Relaxed structures from a DFT study of CH2NH adsorbed on Si-terminated tetragonal WSi2(112)

They can include metastable forms and reference structures, such as a clean host or a free molecule. Learned potentials proposed many of the starting structures, and made any amorphous part.

A slab (CH3NSi60W24), relaxed in rev-vdW-DF2 with the first 48 atoms held:
89
Lattice="12.8777 0 0 -3.2607 9.6582 0 0 0 25" pbc="T T F"
Si 3.079 3.092 6
Si 9.518 3.092 6
Si -0.154 6.311 6
Si 6.285 6.311 6
Si 3.051 9.531 6
Si 9.49 9.531 6
Si 5.51 2.3 6.67
Si 11.949 2.3 6.67
Si 2.276 5.519 6.67
Si 8.715 5.519 6.67
Si -0.957 8.739 6.67
Si 5.482 8.739 6.67
W 1.479 1.485 7.322
W 7.918 1.485 7.322
W 4.685 4.705 7.322
W 11.124 4.705 7.322
W 1.451 7.924 7.322
W 7.89 7.924 7.322
Si 3.887 0.671 7.973
Si 10.326 0.671 7.973
Si 0.654 3.89 7.973
Si 7.093 3.89 7.973
Si 3.86 7.109 7.973
Si 10.299 7.109 7.973
Si 3.085 3.098 8.643
Si 9.524 3.098 8.643
Si -0.148 6.317 8.643
Si 6.29 6.317 8.643
Si 3.057 9.537 8.643
Si 9.496 9.537 8.643
W 5.493 2.283 9.294
W 11.932 2.283 9.294
W 2.26 5.503 9.294
W 8.699 5.503 9.294
W -0.973 8.722 9.294
W 5.465 8.722 9.294
Si 1.462 1.468 9.946
Si 7.901 1.468 9.946
Si 4.668 4.688 9.946
Si 11.107 4.688 9.946
Si 1.435 7.907 9.946
Si 7.874 7.907 9.946
Si 3.893 0.676 10.616
Si 10.332 0.676 10.616
Si 0.66 3.896 10.616
Si 7.099 3.896 10.616
Si 3.866 7.115 10.616
Si 10.304 7.115 10.616
W 3.08 3.081 11.296
W 9.52 3.084 11.259
W -0.153 6.312 11.261
W 6.283 6.319 11.27
W 3.053 9.54 11.29
W 9.488 9.53 11.271
Si 5.472 2.311 11.947
Si 11.944 2.292 11.88
Si 2.281 5.521 11.899
Si 8.715 5.524 11.876
Si -0.957 8.734 11.903
Si 5.482 8.731 11.877
Si 1.448 1.459 12.715
Si 7.946 1.47 12.656
Si 1.422 7.923 12.709
Si 4.683 4.685 12.84
Si 11.082 4.678 12.759
Si 7.879 7.899 12.765
W 3.908 0.663 13.206
W 10.358 0.706 13.19
W 0.647 3.925 13.158
W 7.151 3.925 13.168
W 10.326 7.124 13.167
W 3.886 7.17 13.176
Si 9.501 3.073 13.879
Si 2.958 3.349 13.904
Si -0.164 6.3 13.861
Si 6.286 6.277 13.893
Si 3.021 9.485 13.908
Si 9.509 9.522 13.882
Si 11.931 2.416 14.399
Si 8.81 5.532 14.387
Si 5.617 8.696 14.374
Si 5.994 2.132 14.467
Si 2.234 5.701 14.456
Si -0.933 8.703 14.455
N 3.438 1.995 15.012
H 2.643 1.623 15.552
C 4.653 2.201 15.849
H 4.608 3.139 16.428
H 4.766 1.349 16.538

A slab (CH3NSi60W24), relaxed in rev-vdW-DF2 with the first 48 atoms held:
89
Lattice="12.8777 0 0 -3.2607 9.6582 0 0 0 25" pbc="T T F"
Si 3.079 3.092 6
Si 9.518 3.092 6
Si -0.154 6.311 6
Si 6.285 6.311 6
Si 3.051 9.531 6
Si 9.49 9.531 6
Si 5.51 2.3 6.67
Si 11.949 2.3 6.67
Si 2.276 5.519 6.67
Si 8.715 5.519 6.67
Si -0.957 8.739 6.67
Si 5.482 8.739 6.67
W 1.479 1.485 7.322
W 7.918 1.485 7.322
W 4.685 4.705 7.322
W 11.124 4.705 7.322
W 1.451 7.924 7.322
W 7.89 7.924 7.322
Si 3.887 0.671 7.973
Si 10.326 0.671 7.973
Si 0.654 3.89 7.973
Si 7.093 3.89 7.973
Si 3.86 7.109 7.973
Si 10.299 7.109 7.973
Si 3.085 3.098 8.643
Si 9.524 3.098 8.643
Si -0.148 6.317 8.643
Si 6.29 6.317 8.643
Si 3.057 9.537 8.643
Si 9.496 9.537 8.643
W 5.493 2.283 9.294
W 11.932 2.283 9.294
W 2.26 5.503 9.294
W 8.699 5.503 9.294
W -0.973 8.722 9.294
W 5.465 8.722 9.294
Si 1.462 1.468 9.946
Si 7.901 1.468 9.946
Si 4.668 4.688 9.946
Si 11.107 4.688 9.946
Si 1.435 7.907 9.946
Si 7.874 7.907 9.946
Si 3.893 0.676 10.616
Si 10.332 0.676 10.616
Si 0.66 3.896 10.616
Si 7.099 3.896 10.616
Si 3.866 7.115 10.616
Si 10.304 7.115 10.616
W 3.075 3.094 11.27
W 9.512 3.085 11.272
W -0.148 6.304 11.293
W 6.276 6.31 11.271
W 3.051 9.522 11.27
W 9.501 9.543 11.309
Si 5.506 2.297 11.879
Si 11.955 2.278 11.886
Si 2.273 5.51 11.881
Si 8.704 5.506 11.875
Si -0.985 8.745 11.903
Si 5.478 8.729 11.881
Si 1.491 1.493 12.679
Si 7.892 1.461 12.748
Si 11.08 4.692 12.736
Si 1.443 7.9 12.723
Si 7.842 7.892 12.707
Si 4.662 4.681 12.755
W 3.918 0.691 13.169
W 10.38 0.694 13.196
W 0.682 3.924 13.186
W 7.12 3.914 13.187
W 3.883 7.14 13.186
W 10.32 7.133 13.158
Si 3.048 3.054 13.879
Si 9.448 3.111 13.882
Si -0.176 6.28 13.907
Si 6.24 6.319 13.896
Si 3.007 9.522 13.884
Si 9.327 9.321 14.079
Si 5.484 2.397 14.378
Si 11.775 2.582 14.353
Si 2.37 5.52 14.391
Si 8.622 5.742 14.371
Si 5.402 8.94 14.39
Si -0.732 8.604 14.465
N 0.414 0.048 15.633
H 0.121 0.885 16.143
C -1.614 9.076 16.116
H 2.256 0.141 16.68
H -1.819 8.198 16.753
